Relaxed structures from a DFT study of these cases, among others:
- the reaction AlBr2* + F* + HBr(g) → AlBr3* + HF(g) at a top Al atom (originally bonded to 3 O and 3 F) on fluorinated α-Al2O3(0001), with 15.3 F per nm²
- the reaction AlBr3* → Al vacancy + AlBr3(g) at a top Al atom (originally bonded to 3 O and 3 F) on fluorinated α-Al2O3(0001), with 15.3 F per nm²
- the reaction Al* + 3 F* → Al vacancy + AlF3(g) at a top Al atom (originally bonded to 3 O and 3 F) on fluorinated α-Al2O3(0001), with 15.3 F per nm²
- the reaction Al* + 3 F* + 3 HBr(g) → Al vacancy + AlBr3(g) + 3 HF(g) at a top Al atom (originally bonded to 3 O and 3 F) on fluorinated α-Al2O3(0001), with 15.3 F per nm²
- gaseous AlBr3
- the reaction AlBr2* + F* + SiBr4(g) → AlBr3* + SiFBr3(g) at a top Al atom (originally bonded to 3 O and 3 F) on fluorinated α-Al2O3(0001), with 15.3 F per nm²
- the reaction Al* + 3 F* + 3 SiBr4(g) → Al vacancy + AlBr3(g) + 3 SiFBr3(g) at a top Al atom (originally bonded to 3 O and 3 F) on fluorinated α-Al2O3(0001), with 15.3 F per nm²
- a top Al atom (originally bonded to 3 O and 3 F) carrying 2 Br (the surface has 2 F fewer) on fluorinated α-Al2O3(0001), with 15.3 F per nm²

They can include metastable forms and reference structures, such as a clean host or a free molecule. Learned potentials proposed many of the starting structures, and made any amorphous part.

A slab (Al42Br3F39O42), relaxed in r2SCAN+rVV10 with the first 28 atoms held:
126
Lattice="12.5758 0 0 -6.2879 10.891 0 0 0 25" pbc="T T F"
F 10.91 0.639 6
F 1.387 1.123 6.001
F 3.873 1.349 6.001
F 6.419 2.195 6.001
F 9.472 2.679 6
F -0.618 2.905 6
F 1.928 3.751 6
F 4.981 4.235 6
F 7.466 4.461 6
F -2.563 5.307 6
F 0.489 5.791 6
F 2.975 6.017 6
F 5.521 6.863 6
F -4.002 7.347 6
F -1.516 7.573 6
F 1.03 8.419 6.001
F 4.082 8.903 6
F 6.568 9.129 6
F -3.462 9.975 6
F -0.409 10.459 6
F 2.077 10.684 6
Al 5.391 1.038 6.824
Al 0.899 2.593 6.824
Al 8.984 4.149 6.824
Al 4.492 5.705 6.824
Al 0.001 7.261 6.824
Al -4.491 8.817 6.824
Al 3.594 10.373 6.824
Al 6.29 3.632 7.146
Al 1.798 5.188 7.146
Al -2.696 6.742 7.148
Al 0.897 9.852 7.146
Al 2.671 0.51 7.161
Al 10.799 2.058 7.163
Al 5.396 8.322 7.163
O 9.574 0.933 8.046
O 2.311 2.136 8.042
O 6.979 7.826 8.046
O 4.277 0.078 8.069
O 6.768 0.551 8.071
O -0.203 1.636 8.09
O 5.124 2.484 8.06
O 7.876 3.188 8.077
O 10.373 3.657 8.084
O 0.631 4.05 8.06
O 3.384 4.757 8.067
O 5.881 5.215 8.063
O 8.716 5.579 8.068
O -1.109 6.299 8.071
O 1.389 6.782 8.072
O 4.214 7.15 8.072
O -3.099 8.322 8.06
O -0.281 8.706 8.073
O 2.464 9.416 8.066
O 4.97 9.902 8.085
O -4.775 10.248 8.083
Al 8.076 1.551 8.866
Al 3.607 3.125 8.865
Al -0.885 4.667 8.871
Al 7.195 6.209 8.869
Al 2.693 7.79 8.876
Al -1.813 9.33 8.871
Al 6.284 10.89 9.131
Al 5.396 1.04 9.404
Al 0.936 2.584 9.396
Al 8.987 4.137 9.432
Al 4.485 5.703 9.411
Al -0.005 7.266 9.432
Al -4.523 8.809 9.403
Al 3.585 10.394 9.401
O 11.101 0.496 10.22
O 1.163 1.005 10.205
O 3.896 1.691 10.217
O 6.69 2.053 10.232
O -0.572 3.23 10.232
O 2.221 3.619 10.236
O 4.706 4.083 10.241
O 7.469 4.774 10.248
O 5.799 6.679 10.226
O 8.301 7.167 10.234
O 3.802 8.767 10.228
O 6.57 9.391 10.221
O -3.212 9.81 10.222
O 8.335 0.121 10.258
O 9.205 2.495 10.293
O -2.278 5.125 10.258
O 0.219 5.64 10.259
O 2.997 6.363 10.271
O -1.53 7.89 10.254
O 1.296 8.27 10.254
O -0.728 10.313 10.264
Al 2.671 0.572 10.98
Al 10.87 2.034 10.999
Al 5.441 8.3 10.993
Al 6.277 3.651 11.159
Al 1.811 5.208 11.172
Al -2.7 6.723 11.162
Al 0.852 9.858 11.163
Al 8.032 1.562 11.457
Al 3.582 3.116 11.47
Al -0.887 4.649 11.478
Al 7.184 6.245 11.478
Al 2.718 7.829 11.481
Al -1.863 9.338 11.477
F 7 0.423 12.308
F 2.542 1.92 12.256
F 5.097 2.801 12.305
F 7.583 3.025 12.314
F -1.866 3.376 12.26
F 0.626 4.372 12.325
F 3.108 4.573 12.326
F 6.148 5.091 12.31
F 8.684 5.906 12.32
F -1.408 6.091 12.333
F 1.73 6.65 12.338
F 4.283 7.745 12.321
F 6.681 7.756 12.265
F -2.853 8.152 12.312
F -0.35 9.066 12.332
F 2.164 9.284 12.303
F -2.569 10.736 12.319
F 9.472 1.171 12.524
Br -0.232 1.012 13.148
Al 10.265 0.993 14.21
Br 3.521 9.894 15.119
Br 9.674 2.827 15.343

A slab (Al42Br3F39O42), relaxed in r2SCAN+rVV10 with the first 28 atoms held:
126
Lattice="12.5758 0 0 -6.2879 10.891 0 0 0 25" pbc="T T F"
F 10.91 0.639 6
F 1.387 1.123 6.001
F 3.873 1.349 6.001
F 6.419 2.195 6.001
F 9.472 2.679 6
F -0.618 2.905 6
F 1.928 3.751 6
F 4.981 4.235 6
F 7.466 4.461 6
F -2.563 5.307 6
F 0.489 5.791 6
F 2.975 6.017 6
F 5.521 6.863 6
F -4.002 7.347 6
F -1.516 7.573 6
F 1.03 8.419 6.001
F 4.082 8.903 6
F 6.568 9.129 6
F -3.462 9.975 6
F -0.409 10.459 6
F 2.077 10.684 6
Al 5.391 1.038 6.824
Al 0.899 2.593 6.824
Al 8.984 4.149 6.824
Al 4.492 5.705 6.824
Al 0.001 7.261 6.824
Al -4.491 8.817 6.824
Al 3.594 10.373 6.824
Al 6.287 3.629 7.146
Al 1.798 5.184 7.148
Al -2.69 6.741 7.148
Al 0.895 9.856 7.144
Al 2.673 0.511 7.166
Al 10.8 2.06 7.161
Al 5.397 8.323 7.158
O 9.572 0.936 8.044
O 2.309 2.132 8.043
O 6.98 7.822 8.05
O 2.462 9.416 8.05
O 4.276 0.074 8.073
O 6.764 0.553 8.066
O -0.201 1.634 8.083
O 5.118 2.483 8.065
O 7.866 3.195 8.063
O 10.373 3.665 8.071
O 0.632 4.047 8.062
O 3.388 4.755 8.072
O 5.88 5.222 8.073
O 8.72 5.585 8.072
O -1.106 6.294 8.074
O 1.392 6.779 8.072
O 4.224 7.151 8.081
O -3.097 8.319 8.07
O -0.278 8.702 8.072
O 4.976 9.9 8.084
O -4.771 10.243 8.088
Al 8.061 1.562 8.87
Al 3.6 3.115 8.876
Al -0.884 4.657 8.877
Al 7.202 6.21 8.867
Al 2.688 7.798 8.86
Al -1.801 9.33 8.88
Al 0.007 0.008 9.128
Al 5.386 1.035 9.419
Al 0.926 2.577 9.406
Al 8.987 4.149 9.411
Al 4.493 5.689 9.418
Al 0.002 7.255 9.435
Al -4.496 8.805 9.406
Al 3.582 10.425 9.384
O 8.335 0.116 10.232
O 11.13 0.493 10.215
O 1.161 1.003 10.212
O 3.88 1.673 10.237
O 6.693 2.034 10.241
O 9.176 2.525 10.226
O -0.595 3.206 10.228
O 2.225 3.614 10.236
O 4.716 4.072 10.246
O 7.463 4.768 10.238
O 3.768 8.78 10.18
O 6.587 9.366 10.216
O -3.21 9.805 10.246
O -2.27 5.107 10.265
O 0.232 5.627 10.261
O 3.015 6.365 10.277
O 5.815 6.691 10.275
O 8.301 7.161 10.263
O -1.519 7.882 10.253
O 1.3 8.261 10.259
O -0.716 10.303 10.264
Al 5.371 8.337 10.858
Al 10.76 2.018 10.996
Al 2.633 0.55 11.056
Al 6.287 3.609 11.162
Al 1.831 5.2 11.173
Al -2.668 6.706 11.167
Al 0.873 9.861 11.166
Al 8.103 1.542 11.477
Al 3.588 3.096 11.477
Al -0.858 4.611 11.484
Al 7.22 6.181 11.475
Al 2.72 7.825 11.476
Al -1.843 9.341 11.484
F 4.36 7.791 12.248
F 7.062 0.41 12.322
F 9.662 1.221 12.262
F 2.53 1.933 12.285
F 5.107 2.782 12.311
F 7.615 3.014 12.307
F -1.716 3.299 12.325
F 0.666 4.362 12.322
F 3.137 4.57 12.319
F 6.169 5.058 12.316
F 8.725 5.85 12.308
F -1.381 6.063 12.332
F -2.834 8.137 12.296
F -0.323 9.059 12.33
F 2.202 9.275 12.31
F -2.501 10.75 12.33
F 1.765 6.644 12.35
F 6.808 7.62 12.532
Br -5.769 10.6 13.265
Al 6.871 8.481 14.212
Br -3.812 7.892 15.251
Br 4.989 7.941 15.312

A slab (Al42Br3F39O42), relaxed in r2SCAN+rVV10 with the first 28 atoms held:
126
Lattice="12.5758 0 0 -6.2879 10.891 0 0 0 25" pbc="T T F"
F 10.91 0.639 6
F 1.387 1.123 6.001
F 3.873 1.349 6.001
F 6.419 2.195 6.001
F 9.472 2.679 6
F -0.618 2.905 6
F 1.928 3.751 6
F 4.981 4.235 6
F 7.466 4.461 6
F -2.563 5.307 6
F 0.489 5.791 6
F 2.975 6.017 6
F 5.521 6.863 6
F -4.002 7.347 6
F -1.516 7.573 6
F 1.03 8.419 6.001
F 4.082 8.903 6
F 6.568 9.129 6
F -3.462 9.975 6
F -0.409 10.459 6
F 2.077 10.684 6
Al 5.391 1.038 6.824
Al 0.899 2.593 6.824
Al 8.984 4.149 6.824
Al 4.492 5.705 6.824
Al 0.001 7.261 6.824
Al -4.491 8.817 6.824
Al 3.594 10.373 6.824
Al 6.288 3.632 7.145
Al 1.796 5.182 7.145
Al -2.695 6.74 7.145
Al 2.675 0.514 7.158
Al 10.796 2.058 7.162
Al 5.396 8.322 7.166
Al 0.9 9.854 7.152
O 9.578 0.927 8.043
O 2.31 2.135 8.043
O 6.983 7.829 8.04
O 4.282 0.079 8.069
O 6.771 0.551 8.068
O -0.199 1.633 8.081
O 5.121 2.486 8.062
O 7.863 3.193 8.06
O 10.368 3.667 8.068
O 0.627 4.047 8.06
O 3.381 4.761 8.071
O 5.874 5.225 8.067
O 8.71 5.586 8.067
O -1.114 6.297 8.073
O 1.383 6.773 8.072
O 4.21 7.157 8.083
O -3.092 8.322 8.062
O -0.277 8.702 8.074
O 2.479 9.402 8.086
O 4.97 9.887 8.106
O -4.763 10.253 8.072
Al 8.079 1.557 8.864
Al 3.603 3.126 8.867
Al -0.893 4.657 8.871
Al 7.186 6.222 8.867
Al 2.68 7.77 8.873
Al -1.801 9.335 8.874
Al 0.014 0.012 9.118
Al 5.398 1.04 9.408
Al 0.916 2.581 9.402
Al 8.966 4.16 9.406
Al 4.491 5.713 9.426
Al -0.015 7.253 9.432
Al -4.486 8.805 9.385
Al 3.605 10.38 9.432
O 8.341 0.109 10.241
O 11.134 0.509 10.211
O 1.163 1.011 10.218
O 3.894 1.688 10.222
O 6.688 2.037 10.24
O 9.16 2.531 10.213
O -0.612 3.209 10.219
O 2.213 3.611 10.233
O 4.699 4.081 10.243
O 7.445 4.778 10.232
O 0.206 5.62 10.249
O 5.781 6.721 10.246
O 8.299 7.164 10.236
O 1.301 8.265 10.245
O 6.637 9.417 10.19
O -3.194 9.81 10.217
O -2.294 5.11 10.269
O 2.986 6.357 10.281
O -1.527 7.881 10.26
O -0.72 10.31 10.266
O 3.839 8.75 10.364
Al 2.671 0.568 10.982
Al 10.738 2.029 10.98
Al 5.519 8.415 11.024
Al 6.273 3.622 11.155
Al 1.792 5.182 11.161
Al -2.703 6.71 11.171
Al 0.863 9.869 11.166
Al 8.08 1.554 11.47
Al 3.573 3.107 11.476
Al -0.889 4.615 11.476
Al 7.169 6.208 11.459
Al 2.658 7.788 11.485
Al -1.857 9.332 11.48
F 7.05 0.416 12.322
F 9.63 1.257 12.257
F 2.52 1.913 12.262
F 5.088 2.784 12.307
F 7.595 3.027 12.302
F -1.738 3.302 12.318
F 0.634 4.332 12.306
F 3.102 4.574 12.323
F 6.132 5.062 12.296
F 8.669 5.895 12.316
F -1.413 6.058 12.336
F 1.628 6.621 12.306
F 6.641 7.687 12.276
F -2.849 8.143 12.315
F -0.342 9.07 12.333
F 2.157 9.251 12.316
F -2.572 10.73 12.32
F 4.061 7.449 12.627
Br 5.345 10.057 13.221
Al 4.495 8.145 14.305
Br 6 6.815 15.291
Br 2.577 8.473 15.406

A slab (Al42Br3F39O42), relaxed in r2SCAN+rVV10 with the first 28 atoms held:
126
Lattice="12.5758 0 0 -6.2879 10.891 0 0 0 25" pbc="T T F"
F 10.91 0.639 6
F 1.387 1.123 6.001
F 3.873 1.349 6.001
F 6.419 2.195 6.001
F 9.472 2.679 6
F -0.618 2.905 6
F 1.928 3.751 6
F 4.981 4.235 6
F 7.466 4.461 6
F -2.563 5.307 6
F 0.489 5.791 6
F 2.975 6.017 6
F 5.521 6.863 6
F -4.002 7.347 6
F -1.516 7.573 6
F 1.03 8.419 6.001
F 4.082 8.903 6
F 6.568 9.129 6
F -3.462 9.975 6
F -0.409 10.459 6
F 2.077 10.684 6
Al 5.391 1.038 6.824
Al 0.899 2.593 6.824
Al 8.984 4.149 6.824
Al 4.492 5.705 6.824
Al 0.001 7.261 6.824
Al -4.491 8.817 6.824
Al 3.594 10.373 6.824
Al 6.287 3.635 7.146
Al 1.803 5.19 7.142
Al -2.699 6.744 7.147
Al 0.897 9.848 7.148
Al 2.672 0.508 7.159
Al 10.8 2.055 7.16
Al 5.397 8.322 7.17
O 2.313 2.131 8.044
O 0.637 4.051 8.045
O 6.984 7.825 8.035
O 4.279 0.076 8.069
O 6.77 0.543 8.076
O 9.574 0.937 8.062
O -0.201 1.63 8.088
O 5.126 2.481 8.061
O 7.874 3.187 8.079
O 10.367 3.654 8.086
O 3.387 4.756 8.059
O 5.881 5.218 8.065
O 8.711 5.579 8.072
O -1.115 6.297 8.068
O 1.385 6.786 8.066
O 4.216 7.153 8.07
O -3.098 8.321 8.061
O -0.285 8.703 8.072
O 2.463 9.419 8.074
O 4.965 9.906 8.096
O -4.769 10.252 8.08
Al 8.065 1.549 8.865
Al 3.612 3.132 8.862
Al -0.877 4.667 8.851
Al 7.181 6.224 8.878
Al 2.696 7.786 8.879
Al -1.814 9.327 8.875
Al -6.278 10.873 9.138
Al 5.384 1.026 9.408
Al 0.952 2.573 9.38
Al 8.967 4.16 9.42
Al 4.496 5.723 9.423
Al -0.008 7.265 9.427
Al -4.521 8.799 9.404
Al 3.594 10.376 9.424
O 11.108 0.518 10.241
O 1.149 1.009 10.228
O 3.89 1.682 10.221
O 6.684 2.041 10.231
O -0.561 3.249 10.173
O 2.224 3.611 10.222
O 4.704 4.082 10.235
O 7.457 4.769 10.246
O 0.215 5.636 10.244
O 2.97 6.345 10.234
O 5.803 6.706 10.239
O 8.306 7.158 10.234
O 6.58 9.373 10.196
O -3.214 9.807 10.227
O 8.349 0.113 10.3
O 9.172 2.504 10.309
O -2.283 5.104 10.27
O -1.536 7.876 10.256
O 1.288 8.262 10.255
O 3.788 8.753 10.251
O -0.729 10.295 10.262
Al 10.835 2.1 10.857
Al 2.659 0.567 11
Al 1.816 5.194 11.147
Al 5.436 8.379 11.119
Al 6.268 3.649 11.152
Al -2.707 6.709 11.167
Al 0.849 9.822 11.176
Al 7.994 1.532 11.473
Al 3.581 3.11 11.465
Al -0.86 4.655 11.459
Al 7.166 6.242 11.474
Al 2.712 7.781 11.476
Al -1.872 9.327 11.478
F -1.712 3.286 12.244
F 6.932 0.394 12.291
F 2.537 1.926 12.258
F 5.095 2.791 12.299
F 7.57 3.011 12.316
F 0.646 4.341 12.295
F 3.113 4.573 12.31
F 6.147 5.072 12.311
F 8.677 5.884 12.312
F -1.41 6.064 12.341
F 1.681 6.619 12.308
F 4.233 7.465 12.281
F 6.704 7.716 12.316
F -2.855 8.136 12.317
F -0.36 9.036 12.335
F 2.159 9.226 12.335
F -2.565 10.73 12.325
F 5.158 9.716 12.368
Br 9.602 1.111 13.428
Al 5.002 10.348 13.958
Br 0.6 0.611 14.35
Br 4.167 8.92 15.449
